Relaxed structures from a DFT study of Al(N(CH3)2) adsorbed on Al-terminated γ-TiAl(110)

They can include metastable forms and reference structures, such as a clean host or a free molecule. Learned potentials proposed many of the starting structures, and made any amorphous part.

A slab (Al49C2H6NTi36), relaxed in rev-vdW-DF2 with the first 48 atoms held:
94
Lattice="12.1905 0 0 -4.0635 11.2331 0 0 0 27.5" pbc="T T F"
Al 0 1.404 6
Al 4.064 1.404 6
Al 8.127 1.404 6
Al 0 4.212 6
Al 4.064 4.212 6
Al 8.127 4.212 6
Al 0 7.021 6
Al 4.064 7.021 6
Al 8.127 7.021 6
Al 0 9.829 6
Al 4.064 9.829 6
Al 8.127 9.829 6
Ti 2.032 0 7.404
Ti 6.095 0 7.404
Ti 10.159 0 7.404
Ti 2.032 2.808 7.404
Ti 6.095 2.808 7.404
Ti 10.159 2.808 7.404
Ti -2.032 5.617 7.404
Ti 2.032 5.617 7.404
Ti 6.095 5.617 7.404
Ti -2.032 8.425 7.404
Ti 2.032 8.425 7.404
Ti 6.095 8.425 7.404
Al 0 1.404 8.808
Al 4.064 1.404 8.808
Al 8.127 1.404 8.808
Al 0 4.212 8.808
Al 4.064 4.212 8.808
Al 8.127 4.212 8.808
Al 0 7.021 8.808
Al 4.064 7.021 8.808
Al 8.127 7.021 8.808
Al 0 9.829 8.808
Al 4.064 9.829 8.808
Al 8.127 9.829 8.808
Ti 2.032 0 10.212
Ti 6.095 0 10.212
Ti 10.159 0 10.212
Ti 2.032 2.808 10.212
Ti 6.095 2.808 10.212
Ti 10.159 2.808 10.212
Ti -2.032 5.617 10.212
Ti 2.032 5.617 10.212
Ti 6.095 5.617 10.212
Ti -2.032 8.425 10.212
Ti 2.032 8.425 10.212
Ti 6.095 8.425 10.212
Al -0.001 1.397 11.632
Al 4.071 1.419 11.636
Al 8.117 1.395 11.637
Al -0.009 4.199 11.626
Al 4.07 4.232 11.647
Al 8.124 4.213 11.636
Al -0.015 7.011 11.621
Al 8.154 7.007 11.626
Al -0.004 9.839 11.623
Al 4.056 9.815 11.644
Al 8.143 9.841 11.606
Al 4.062 7.021 11.667
Ti 2.058 0.012 13.039
Ti 2.019 2.809 13.044
Ti 10.156 2.776 13.031
Ti -2.027 5.6 13.049
Ti 1.963 5.608 13.046
Ti -2.011 8.424 13.028
Ti 1.935 8.417 13.045
Ti 6.201 8.422 12.952
Ti 6.073 11.208 13.043
Ti 6.099 2.835 13.057
Ti 6.137 5.669 13.115
Ti 2.018 11.224 13.056
Al 8.163 4.187 14.344
Al 8.178 9.827 14.297
Al -0.001 1.377 14.354
Al 4.066 1.422 14.361
Al 8.116 1.383 14.369
Al -0.024 4.183 14.363
Al 4.044 4.228 14.358
Al -0.045 7.008 14.377
Al 3.87 6.995 14.433
Al -0.02 9.839 14.366
Al 3.986 9.775 14.38
Al 8.31 6.992 14.563
Al 6.077 8.018 15.452
N 7.515 7.265 16.519
H 6.554 5.372 16.636
H 8.573 9.081 16.871
C 7.204 6.016 17.246
C 8.326 8.139 17.388
H 8.134 5.462 17.47
H 9.276 7.643 17.652
H 6.693 6.235 18.2
H 7.787 8.383 18.32

A slab (Al49C2H6NTi36), relaxed in rev-vdW-DF2 with the first 48 atoms held:
94
Lattice="12.1905 0 0 -4.0635 11.2331 0 0 0 27.5" pbc="T T F"
Al 0 1.404 6
Al 4.064 1.404 6
Al 8.127 1.404 6
Al 0 4.212 6
Al 4.064 4.212 6
Al 8.127 4.212 6
Al 0 7.021 6
Al 4.064 7.021 6
Al 8.127 7.021 6
Al 0 9.829 6
Al 4.064 9.829 6
Al 8.127 9.829 6
Ti 2.032 0 7.404
Ti 6.095 0 7.404
Ti 10.159 0 7.404
Ti 2.032 2.808 7.404
Ti 6.095 2.808 7.404
Ti 10.159 2.808 7.404
Ti -2.032 5.617 7.404
Ti 2.032 5.617 7.404
Ti 6.095 5.617 7.404
Ti -2.032 8.425 7.404
Ti 2.032 8.425 7.404
Ti 6.095 8.425 7.404
Al 0 1.404 8.808
Al 4.064 1.404 8.808
Al 8.127 1.404 8.808
Al 0 4.212 8.808
Al 4.064 4.212 8.808
Al 8.127 4.212 8.808
Al 0 7.021 8.808
Al 4.064 7.021 8.808
Al 8.127 7.021 8.808
Al 0 9.829 8.808
Al 4.064 9.829 8.808
Al 8.127 9.829 8.808
Ti 2.032 0 10.212
Ti 6.095 0 10.212
Ti 10.159 0 10.212
Ti 2.032 2.808 10.212
Ti 6.095 2.808 10.212
Ti 10.159 2.808 10.212
Ti -2.032 5.617 10.212
Ti 2.032 5.617 10.212
Ti 6.095 5.617 10.212
Ti -2.032 8.425 10.212
Ti 2.032 8.425 10.212
Ti 6.095 8.425 10.212
Al -0.004 1.391 11.642
Al 4.068 1.423 11.629
Al 8.126 1.4 11.642
Al -0.005 4.194 11.63
Al 4.068 4.226 11.641
Al 8.128 4.216 11.641
Al -0.002 7.005 11.613
Al 4.058 7.023 11.638
Al 8.136 7.024 11.636
Al 0.002 9.843 11.612
Al 4.055 9.826 11.637
Al 8.133 9.828 11.638
Ti 2.074 0.01 13.04
Ti 6.064 0.013 13.036
Ti 2.033 2.809 13.047
Ti -2.004 5.604 13.038
Ti 1.992 5.608 13.042
Ti -1.956 8.426 13.015
Ti 1.956 8.422 13.015
Ti 6.096 8.425 13.003
Ti 6.1 2.837 13.055
Ti 10.153 2.78 13.056
Ti 6.108 5.651 13.079
Ti 6.083 11.198 13.082
Al 3.953 7.028 14.349
Al 8.244 9.825 14.347
Al 0.015 1.382 14.367
Al 4.07 1.43 14.366
Al 8.104 1.393 14.374
Al -0.007 4.188 14.366
Al 4.051 4.236 14.367
Al 8.147 4.223 14.375
Al -0.005 7.006 14.364
Al 8.243 7.031 14.351
Al 0.004 9.843 14.363
Al 3.942 9.822 14.35
Al 6.096 8.449 15.569
N 6.102 8.463 17.364
H 3.996 8.477 17.546
H 8.209 8.454 17.529
C 4.898 8.481 18.177
C 7.312 8.467 18.168
H 4.847 7.598 18.844
H 7.36 7.583 18.834
H 4.856 9.383 18.819
H 7.37 9.369 18.809

A slab (Al49C2H6NTi36), relaxed in rev-vdW-DF2 with the first 48 atoms held:
94
Lattice="12.1905 0 0 -4.0635 11.2331 0 0 0 27.5" pbc="T T F"
Al 0 1.404 6
Al 4.064 1.404 6
Al 8.127 1.404 6
Al 0 4.212 6
Al 4.064 4.212 6
Al 8.127 4.212 6
Al 0 7.021 6
Al 4.064 7.021 6
Al 8.127 7.021 6
Al 0 9.829 6
Al 4.064 9.829 6
Al 8.127 9.829 6
Ti 2.032 0 7.404
Ti 6.095 0 7.404
Ti 10.159 0 7.404
Ti 2.032 2.808 7.404
Ti 6.095 2.808 7.404
Ti 10.159 2.808 7.404
Ti -2.032 5.617 7.404
Ti 2.032 5.617 7.404
Ti 6.095 5.617 7.404
Ti -2.032 8.425 7.404
Ti 2.032 8.425 7.404
Ti 6.095 8.425 7.404
Al 0 1.404 8.808
Al 4.064 1.404 8.808
Al 8.127 1.404 8.808
Al 0 4.212 8.808
Al 4.064 4.212 8.808
Al 8.127 4.212 8.808
Al 0 7.021 8.808
Al 4.064 7.021 8.808
Al 8.127 7.021 8.808
Al 0 9.829 8.808
Al 4.064 9.829 8.808
Al 8.127 9.829 8.808
Ti 2.032 0 10.212
Ti 6.095 0 10.212
Ti 10.159 0 10.212
Ti 2.032 2.808 10.212
Ti 6.095 2.808 10.212
Ti 10.159 2.808 10.212
Ti -2.032 5.617 10.212
Ti 2.032 5.617 10.212
Ti 6.095 5.617 10.212
Ti -2.032 8.425 10.212
Ti 2.032 8.425 10.212
Ti 6.095 8.425 10.212
Al -0.003 1.389 11.612
Al 4.058 1.404 11.639
Al 8.136 1.405 11.637
Al 0.002 4.226 11.611
Al 4.055 4.212 11.637
Al 8.133 4.214 11.639
Al 0.006 7.042 11.628
Al 4.064 7.016 11.645
Al 8.121 7.005 11.644
Al 0.006 9.845 11.643
Al 4.064 9.833 11.644
Al 8.121 9.808 11.63
Ti 1.958 2.806 13.015
Ti 6.095 2.809 13.008
Ti 10.233 2.81 13.015
Ti -1.984 5.628 13.037
Ti 1.997 5.633 13.033
Ti -2.031 8.426 13.045
Ti -2.076 11.224 13.039
Ti 6.126 11.218 13.036
Ti 6.109 0.042 13.098
Ti 6.081 5.574 13.105
Ti 6.09 8.391 13.059
Ti 2.036 8.459 13.057
Al 3.942 1.413 14.348
Al 3.928 4.204 14.35
Al 8.257 4.208 14.347
Al -0.005 1.391 14.362
Al 8.254 1.418 14.351
Al 0.005 4.225 14.361
Al 0.007 7.049 14.366
Al 4.035 7.012 14.377
Al 8.148 6.997 14.368
Al 4.089 9.839 14.377
Al 8.121 9.803 14.366
Al -0.018 9.854 14.368
Al 6.095 2.842 15.55
N 6.094 2.867 17.346
H 6.164 0.765 17.535
H 6.025 4.973 17.467
C 6.053 4.091 18.126
C 6.135 1.668 18.164
H 5.245 1.595 18.82
H 7.03 1.654 18.818
H 5.158 4.127 18.778
H 6.943 4.186 18.779

A slab (Al49C2H6NTi36), relaxed in rev-vdW-DF2 with the first 48 atoms held:
94
Lattice="12.1905 0 0 -4.0635 11.2331 0 0 0 27.5" pbc="T T F"
Al 0 1.404 6
Al 4.064 1.404 6
Al 8.127 1.404 6
Al 0 4.212 6
Al 4.064 4.212 6
Al 8.127 4.212 6
Al 0 7.021 6
Al 4.064 7.021 6
Al 8.127 7.021 6
Al 0 9.829 6
Al 4.064 9.829 6
Al 8.127 9.829 6
Ti 2.032 0 7.404
Ti 6.095 0 7.404
Ti 10.159 0 7.404
Ti 2.032 2.808 7.404
Ti 6.095 2.808 7.404
Ti 10.159 2.808 7.404
Ti -2.032 5.617 7.404
Ti 2.032 5.617 7.404
Ti 6.095 5.617 7.404
Ti -2.032 8.425 7.404
Ti 2.032 8.425 7.404
Ti 6.095 8.425 7.404
Al 0 1.404 8.808
Al 4.064 1.404 8.808
Al 8.127 1.404 8.808
Al 0 4.212 8.808
Al 4.064 4.212 8.808
Al 8.127 4.212 8.808
Al 0 7.021 8.808
Al 4.064 7.021 8.808
Al 8.127 7.021 8.808
Al 0 9.829 8.808
Al 4.064 9.829 8.808
Al 8.127 9.829 8.808
Ti 2.032 0 10.212
Ti 6.095 0 10.212
Ti 10.159 0 10.212
Ti 2.032 2.808 10.212
Ti 6.095 2.808 10.212
Ti 10.159 2.808 10.212
Ti -2.032 5.617 10.212
Ti 2.032 5.617 10.212
Ti 6.095 5.617 10.212
Ti -2.032 8.425 10.212
Ti 2.032 8.425 10.212
Ti 6.095 8.425 10.212
Al 0 1.409 11.644
Al 4.058 1.383 11.628
Al 8.133 1.42 11.644
Al 0.009 4.213 11.637
Al 4.061 4.199 11.611
Al 8.121 4.211 11.639
Al 0.006 7.021 11.639
Al 4.066 7.035 11.612
Al 8.118 7.02 11.637
Al -0.006 9.813 11.643
Al 4.07 9.85 11.63
Al 8.127 9.825 11.644
Ti 6.094 -0.001 13.045
Ti 2.066 2.792 13.033
Ti 6.047 2.797 13.037
Ti -2.032 5.616 13.008
Ti 2.106 5.619 13.015
Ti 6.022 5.615 13.014
Ti 2.077 8.434 13.039
Ti 6.065 8.44 13.036
Ti 10.164 0.034 13.059
Ti 10.173 2.851 13.104
Ti -2.046 8.383 13.099
Ti -2.036 11.199 13.057
Al 0.135 4.221 14.35
Al 7.997 4.216 14.347
Al 0.122 7.012 14.347
Al 0.028 1.414 14.377
Al 4.057 1.377 14.366
Al 8.107 1.428 14.368
Al 4.058 4.2 14.362
Al 4.069 7.034 14.362
Al 7.999 7.008 14.351
Al 0.018 9.804 14.368
Al 8.102 9.819 14.377
Al 4.07 9.856 14.366
Al 10.159 5.587 15.549
N 10.162 5.565 17.345
H 10.29 3.462 17.471
H -2.155 7.665 17.528
C 10.239 4.345 18.128
C -2.1 6.764 18.16
H 9.355 4.228 18.785
H -1.053 4.336 18.777
H 9.199 6.756 18.817
H -1.209 6.864 18.813
